Relaxed structures from a DFT study of MeOH adsorbed on chlorinated rutile TiO2(110), with 2.6 terminal Cl and 2.6 bridging Cl per nm²

They can include metastable forms and reference structures, such as a clean host or a free molecule. Learned potentials proposed many of the starting structures, and made any amorphous part.

A slab (CCl6H16O76Ti36), relaxed in r2SCAN+rVV10 with the first 54 atoms held:
135
Lattice="10.9719 0 0 3.3121 10.4601 0 0 0 28" pbc="T T F"
H 0.694 0.504 5
H 3.074 2.247 5
H 5.455 3.991 5
H 7.835 5.734 5
H 10.216 7.477 5
H 12.597 9.221 5
H 6.2 1.511 5.433
O 2.484 1.582 5.391
O 4.865 3.325 5.391
H 8.581 3.255 5.433
H 10.962 4.998 5.433
O 7.245 5.068 5.391
H 2.371 6.741 5.433
O 9.626 6.812 5.391
H 4.751 8.485 5.433
O 12.007 8.555 5.391
H 7.132 10.228 5.433
O 3.415 10.299 5.391
O 6.676 0.872 6.001
O 9.057 2.615 6.001
O 11.438 4.358 6.001
O 2.846 6.102 6.001
O 5.227 7.845 6.001
O 7.608 9.588 6.001
Ti 0 0 7.27
Ti 5.486 0 7.27
O 9.032 0.152 7.27
O 4.321 1.591 7.27
Ti 2.381 1.743 7.27
Ti 7.867 1.743 7.27
O 11.413 1.895 7.27
O 6.701 3.335 7.27
Ti 4.761 3.487 7.27
Ti 10.247 3.487 7.27
O 2.821 3.639 7.27
O 9.082 5.078 7.27
Ti 1.656 5.23 7.27
Ti 7.142 5.23 7.27
O 5.202 5.382 7.27
O 11.463 6.821 7.27
Ti 4.037 6.973 7.27
Ti 9.523 6.973 7.27
O 7.583 7.125 7.27
O 2.871 8.565 7.27
Ti 6.417 8.717 7.27
Ti 11.903 8.717 7.27
O 9.963 8.869 7.27
O 5.252 10.308 7.27
O 6.676 0.872 8.538
O 9.057 2.615 8.538
O 11.438 4.358 8.538
O 2.846 6.102 8.538
O 5.227 7.845 8.538
O 7.608 9.588 8.538
O 2.421 1.745 9.296
O 4.765 3.456 9.294
O 7.164 5.217 9.273
O 9.559 6.977 9.294
O 11.902 8.697 9.285
O 3.337 10.455 9.268
Ti 8.37 6.118 10.444
Ti 13.094 9.56 10.391
O 8.628 0.711 10.527
Ti 1.286 0.916 10.47
O 10.999 2.452 10.53
Ti 9.075 2.616 10.548
O 7.138 2.751 10.544
O 2.418 4.202 10.539
Ti 5.905 4.305 10.453
O 9.505 4.49 10.54
O 4.802 5.945 10.523
O 11.894 6.246 10.543
O 7.183 7.688 10.525
O 3.301 7.99 10.53
Ti 7.614 9.583 10.524
O 5.689 9.73 10.537
Ti 6.694 0.854 10.568
O 4.765 1.008 10.571
Ti 11.463 4.348 10.591
Ti 2.861 6.092 10.551
Ti 5.237 7.832 10.647
O 9.566 9.437 10.552
Ti 3.595 2.614 10.731
Ti 10.708 7.808 10.656
O 2.38 1.719 11.84
O 4.801 3.498 11.837
O 7.166 5.218 11.768
O 9.521 6.958 11.828
O 11.938 8.726 11.828
O 3.311 10.452 11.762
O 11.465 4.35 12.498
O 2.863 6.092 12.495
O 5.237 7.834 12.539
O 7.607 9.565 12.504
O 6.718 0.875 12.581
O 9.065 2.589 12.565
Ti 7.154 5.221 13.533
Ti 3.334 10.458 13.523
Ti 7.893 1.754 13.687
Ti 11.915 8.717 13.738
O 11.414 1.865 13.818
O 6.748 3.34 13.849
O 9.075 5.066 13.824
O 5.256 5.389 13.799
O 11.456 6.834 13.813
Ti 3.944 6.89 13.8
O 7.572 7.078 13.823
O 2.905 8.594 13.834
Ti 6.472 8.741 13.812
O 9.988 8.856 13.809
O 5.225 10.273 13.813
O 9.079 0.153 13.872
O 4.343 1.596 13.872
O 2.856 3.597 13.87
Ti 10.405 3.572 13.853
Ti 9.53 6.948 13.921
Ti 8.696 10.385 13.872
Ti 2.383 1.726 14.029
Ti 4.786 3.5 14.03
Ti 1.696 5.23 13.956
O 11.474 4.37 15.03
O 2.86 6.113 15.015
O 7.593 9.555 14.993
Cl 6.671 0.785 15.655
Cl 9.111 2.654 15.652
Cl 5.252 7.811 15.668
O 11.968 8.628 15.812
Cl 2.243 1.586 16.241
Cl 4.885 3.681 16.239
Cl 9.492 6.973 16.227
H 11.198 8.172 16.218
H 13.83 9.186 16.464
C 12.792 9.309 16.772
H 12.519 10.363 16.809
H 12.657 8.844 17.747

A slab (CCl6H16O76Ti36), relaxed in r2SCAN+rVV10 with the first 54 atoms held:
135
Lattice="10.9719 0 0 3.3121 10.4601 0 0 0 28" pbc="T T F"
H 0.694 0.504 5
H 3.074 2.247 5
H 5.455 3.991 5
H 7.835 5.734 5
H 10.216 7.477 5
H 12.597 9.221 5
H 6.2 1.511 5.433
O 2.484 1.582 5.391
O 4.865 3.325 5.391
H 8.581 3.255 5.433
H 10.962 4.998 5.433
O 7.245 5.068 5.391
H 2.371 6.741 5.433
O 9.626 6.812 5.391
H 4.751 8.485 5.433
O 12.007 8.555 5.391
H 7.132 10.228 5.433
O 3.415 10.299 5.391
O 6.676 0.872 6.001
O 9.057 2.615 6.001
O 11.438 4.358 6.001
O 2.846 6.102 6.001
O 5.227 7.845 6.001
O 7.608 9.588 6.001
Ti 0 0 7.27
Ti 5.486 0 7.27
O 9.032 0.152 7.27
O 4.321 1.591 7.27
Ti 2.381 1.743 7.27
Ti 7.867 1.743 7.27
O 11.413 1.895 7.27
O 6.701 3.335 7.27
Ti 4.761 3.487 7.27
Ti 10.247 3.487 7.27
O 2.821 3.639 7.27
O 9.082 5.078 7.27
Ti 1.656 5.23 7.27
Ti 7.142 5.23 7.27
O 5.202 5.382 7.27
O 11.463 6.821 7.27
Ti 4.037 6.973 7.27
Ti 9.523 6.973 7.27
O 7.583 7.125 7.27
O 2.871 8.565 7.27
Ti 6.417 8.717 7.27
Ti 11.903 8.717 7.27
O 9.963 8.869 7.27
O 5.252 10.308 7.27
O 6.676 0.872 8.538
O 9.057 2.615 8.538
O 11.438 4.358 8.538
O 2.846 6.102 8.538
O 5.227 7.845 8.538
O 7.608 9.588 8.538
O 2.421 1.745 9.296
O 4.765 3.457 9.294
O 7.164 5.217 9.273
O 9.558 6.978 9.294
O 11.902 8.697 9.285
O 3.337 10.455 9.268
Ti 8.369 6.118 10.443
Ti 13.095 9.561 10.391
O 8.628 0.712 10.528
Ti 1.286 0.916 10.47
O 10.999 2.451 10.53
Ti 9.075 2.616 10.548
O 7.137 2.751 10.544
O 2.418 4.202 10.539
Ti 5.905 4.305 10.453
O 9.505 4.49 10.54
O 4.802 5.946 10.523
O 11.894 6.246 10.543
O 7.183 7.688 10.526
O 3.301 7.99 10.53
Ti 7.614 9.583 10.526
O 5.689 9.731 10.536
Ti 6.694 0.854 10.568
O 4.766 1.008 10.571
Ti 11.463 4.348 10.59
Ti 2.862 6.092 10.552
Ti 5.237 7.832 10.647
O 9.566 9.437 10.552
Ti 3.595 2.615 10.731
Ti 10.709 7.808 10.655
O 2.38 1.719 11.84
O 4.8 3.499 11.837
O 7.164 5.22 11.768
O 9.523 6.956 11.827
O 11.938 8.727 11.828
O 3.313 10.45 11.761
O 11.465 4.351 12.498
O 2.863 6.094 12.496
O 5.235 7.836 12.539
O 7.607 9.567 12.505
O 6.718 0.876 12.581
O 9.065 2.59 12.564
Ti 7.15 5.224 13.533
Ti 3.34 10.452 13.522
Ti 7.887 1.763 13.687
Ti 11.9 8.737 13.737
O 11.414 1.863 13.818
O 6.747 3.342 13.849
O 9.074 5.062 13.819
O 5.254 5.391 13.799
O 11.457 6.837 13.814
Ti 3.938 6.9 13.802
O 7.574 7.078 13.823
O 2.903 8.596 13.841
Ti 6.479 8.734 13.81
O 9.982 8.855 13.806
O 5.228 10.273 13.812
O 9.078 0.155 13.867
O 4.342 1.598 13.872
O 2.854 3.599 13.87
Ti 10.409 3.565 13.852
Ti 9.541 6.934 13.916
Ti 8.696 10.388 13.876
Ti 2.386 1.721 14.029
Ti 4.78 3.508 14.03
Ti 1.695 5.231 13.955
O 11.474 4.37 15.028
O 2.856 6.118 15.017
O 7.593 9.555 14.994
Cl 6.673 0.789 15.653
Cl 9.114 2.65 15.651
Cl 5.256 7.808 15.668
O 11.927 8.661 15.807
Cl 2.242 1.587 16.241
Cl 4.884 3.684 16.24
Cl 9.5 6.951 16.225
H 11.225 8.097 16.205
H 13.068 10.238 16.454
C 12.815 9.229 16.782
H 2.737 8.612 16.865
H 12.299 9.291 17.738

A slab (CCl6H16O76Ti36), relaxed in r2SCAN+rVV10 with the first 54 atoms held:
135
Lattice="10.9719 0 0 3.3121 10.4601 0 0 0 28" pbc="T T F"
H 0.694 0.504 5
H 3.074 2.247 5
H 5.455 3.991 5
H 7.835 5.734 5
H 10.216 7.477 5
H 12.597 9.221 5
H 6.2 1.511 5.433
O 2.484 1.582 5.391
O 4.865 3.325 5.391
H 8.581 3.255 5.433
H 10.962 4.998 5.433
O 7.245 5.068 5.391
H 2.371 6.741 5.433
O 9.626 6.812 5.391
H 4.751 8.485 5.433
O 12.007 8.555 5.391
H 7.132 10.228 5.433
O 3.415 10.299 5.391
O 6.676 0.872 6.001
O 9.057 2.615 6.001
O 11.438 4.358 6.001
O 2.846 6.102 6.001
O 5.227 7.845 6.001
O 7.608 9.588 6.001
Ti 0 0 7.27
Ti 5.486 0 7.27
O 9.032 0.152 7.27
O 4.321 1.591 7.27
Ti 2.381 1.743 7.27
Ti 7.867 1.743 7.27
O 11.413 1.895 7.27
O 6.701 3.335 7.27
Ti 4.761 3.487 7.27
Ti 10.247 3.487 7.27
O 2.821 3.639 7.27
O 9.082 5.078 7.27
Ti 1.656 5.23 7.27
Ti 7.142 5.23 7.27
O 5.202 5.382 7.27
O 11.463 6.821 7.27
Ti 4.037 6.973 7.27
Ti 9.523 6.973 7.27
O 7.583 7.125 7.27
O 2.871 8.565 7.27
Ti 6.417 8.717 7.27
Ti 11.903 8.717 7.27
O 9.963 8.869 7.27
O 5.252 10.308 7.27
O 6.676 0.872 8.538
O 9.057 2.615 8.538
O 11.438 4.358 8.538
O 2.846 6.102 8.538
O 5.227 7.845 8.538
O 7.608 9.588 8.538
O 2.421 1.745 9.296
O 4.765 3.456 9.294
O 7.164 5.216 9.273
O 9.559 6.977 9.294
O 11.902 8.697 9.285
O 3.337 10.455 9.268
Ti 8.37 6.119 10.444
Ti 13.095 9.56 10.391
O 8.628 0.711 10.527
Ti 1.286 0.916 10.47
O 10.999 2.451 10.53
Ti 9.075 2.616 10.548
O 7.138 2.751 10.544
O 2.418 4.202 10.539
Ti 5.905 4.304 10.453
O 9.505 4.49 10.54
O 4.802 5.945 10.523
O 11.894 6.246 10.543
O 7.183 7.687 10.525
O 3.301 7.989 10.53
Ti 7.614 9.583 10.524
O 5.689 9.73 10.537
Ti 6.695 0.853 10.568
O 4.766 1.008 10.571
Ti 11.463 4.348 10.591
Ti 2.862 6.091 10.551
Ti 5.237 7.832 10.647
O 9.566 9.437 10.552
Ti 3.595 2.614 10.731
Ti 10.709 7.808 10.656
O 2.38 1.719 11.84
O 4.801 3.498 11.837
O 7.166 5.218 11.768
O 9.521 6.958 11.828
O 11.938 8.726 11.828
O 3.311 10.453 11.762
O 11.465 4.35 12.498
O 2.863 6.091 12.495
O 5.237 7.834 12.539
O 7.607 9.565 12.504
O 6.719 0.875 12.581
O 9.065 2.588 12.565
Ti 7.154 5.221 13.533
Ti 3.334 10.458 13.523
Ti 7.892 1.755 13.687
Ti 11.915 8.718 13.737
O 11.414 1.865 13.819
O 6.748 3.339 13.849
O 9.076 5.066 13.823
O 5.256 5.389 13.799
O 11.456 6.833 13.814
Ti 3.944 6.89 13.8
O 7.573 7.078 13.823
O 2.905 8.594 13.833
Ti 6.473 8.74 13.812
O 9.988 8.856 13.809
O 5.225 10.272 13.813
O 9.079 0.152 13.873
O 4.343 1.595 13.872
O 2.856 3.597 13.87
Ti 10.406 3.572 13.853
Ti 9.532 6.947 13.921
Ti 8.696 10.385 13.872
Ti 2.384 1.725 14.029
Ti 4.786 3.501 14.03
Ti 1.696 5.23 13.956
O 11.475 4.369 15.03
O 2.861 6.113 15.014
O 7.594 9.555 14.993
Cl 6.671 0.785 15.655
Cl 9.111 2.655 15.652
Cl 5.253 7.809 15.668
O 11.97 8.626 15.812
Cl 2.244 1.585 16.241
Cl 4.885 3.682 16.239
Cl 9.493 6.973 16.227
H 11.2 8.17 16.219
H 13.833 9.182 16.463
C 12.795 9.31 16.77
H 12.525 10.366 16.8
H 12.656 8.852 17.747

A slab (CCl6H16O76Ti36), relaxed in r2SCAN+rVV10 with the first 54 atoms held:
135
Lattice="10.9719 0 0 3.3121 10.4601 0 0 0 28" pbc="T T F"
H 0.694 0.504 5
H 3.074 2.247 5
H 5.455 3.991 5
H 7.835 5.734 5
H 10.216 7.477 5
H 12.597 9.221 5
H 6.2 1.511 5.433
O 2.484 1.582 5.391
O 4.865 3.325 5.391
H 8.581 3.255 5.433
H 10.962 4.998 5.433
O 7.245 5.068 5.391
H 2.371 6.741 5.433
O 9.626 6.812 5.391
H 4.751 8.485 5.433
O 12.007 8.555 5.391
H 7.132 10.228 5.433
O 3.415 10.299 5.391
O 6.676 0.872 6.001
O 9.057 2.615 6.001
O 11.438 4.358 6.001
O 2.846 6.102 6.001
O 5.227 7.845 6.001
O 7.608 9.588 6.001
Ti 0 0 7.27
Ti 5.486 0 7.27
O 9.032 0.152 7.27
O 4.321 1.591 7.27
Ti 2.381 1.743 7.27
Ti 7.867 1.743 7.27
O 11.413 1.895 7.27
O 6.701 3.335 7.27
Ti 4.761 3.487 7.27
Ti 10.247 3.487 7.27
O 2.821 3.639 7.27
O 9.082 5.078 7.27
Ti 1.656 5.23 7.27
Ti 7.142 5.23 7.27
O 5.202 5.382 7.27
O 11.463 6.821 7.27
Ti 4.037 6.973 7.27
Ti 9.523 6.973 7.27
O 7.583 7.125 7.27
O 2.871 8.565 7.27
Ti 6.417 8.717 7.27
Ti 11.903 8.717 7.27
O 9.963 8.869 7.27
O 5.252 10.308 7.27
O 6.676 0.872 8.538
O 9.057 2.615 8.538
O 11.438 4.358 8.538
O 2.846 6.102 8.538
O 5.227 7.845 8.538
O 7.608 9.588 8.538
O 2.42 1.746 9.296
O 4.764 3.457 9.294
O 7.164 5.217 9.273
O 9.558 6.978 9.294
O 11.902 8.697 9.285
O 3.337 10.456 9.268
Ti 8.371 6.117 10.443
Ti 13.094 9.561 10.392
O 8.628 0.712 10.528
Ti 1.287 0.915 10.47
O 10.998 2.452 10.53
Ti 9.076 2.616 10.548
O 7.137 2.752 10.544
O 2.418 4.203 10.54
Ti 5.904 4.306 10.453
O 9.505 4.49 10.539
O 4.801 5.946 10.523
O 11.894 6.246 10.543
O 7.183 7.688 10.527
O 3.301 7.99 10.53
Ti 7.615 9.582 10.526
O 5.689 9.731 10.536
Ti 6.693 0.857 10.568
O 4.765 1.009 10.571
Ti 11.463 4.348 10.59
Ti 2.861 6.093 10.552
Ti 5.237 7.832 10.647
O 9.566 9.437 10.552
Ti 3.595 2.615 10.731
Ti 10.708 7.809 10.655
O 2.38 1.72 11.84
O 4.8 3.499 11.837
O 7.164 5.22 11.768
O 9.522 6.956 11.827
O 11.938 8.727 11.828
O 3.313 10.45 11.761
O 11.465 4.352 12.498
O 2.863 6.095 12.496
O 5.235 7.836 12.539
O 7.607 9.568 12.505
O 6.717 0.877 12.581
O 9.064 2.591 12.564
Ti 7.149 5.225 13.532
Ti 3.338 10.453 13.523
Ti 7.887 1.762 13.687
Ti 11.901 8.735 13.737
O 11.413 1.864 13.819
O 6.746 3.343 13.849
O 9.073 5.063 13.819
O 5.253 5.392 13.798
O 11.457 6.838 13.814
Ti 3.938 6.9 13.802
O 7.574 7.079 13.823
O 2.903 8.596 13.841
Ti 6.477 8.736 13.81
O 9.982 8.855 13.806
O 5.227 10.274 13.813
O 9.078 0.156 13.868
O 4.341 1.598 13.872
O 2.854 3.6 13.87
Ti 10.408 3.567 13.852
Ti 9.538 6.936 13.917
Ti 8.696 10.389 13.876
Ti 2.385 1.723 14.03
Ti 4.781 3.507 14.03
Ti 1.694 5.232 13.955
O 11.473 4.371 15.028
O 2.856 6.118 15.017
O 7.593 9.556 14.994
Cl 6.673 0.79 15.653
Cl 9.113 2.652 15.651
Cl 5.256 7.809 15.668
O 11.929 8.661 15.807
Cl 2.243 1.588 16.241
Cl 4.884 3.685 16.24
Cl 9.501 6.952 16.226
H 11.227 8.1 16.208
H 13.029 10.264 16.467
H 2.751 8.651 16.845
C 12.81 9.243 16.782
H 12.304 9.272 17.745
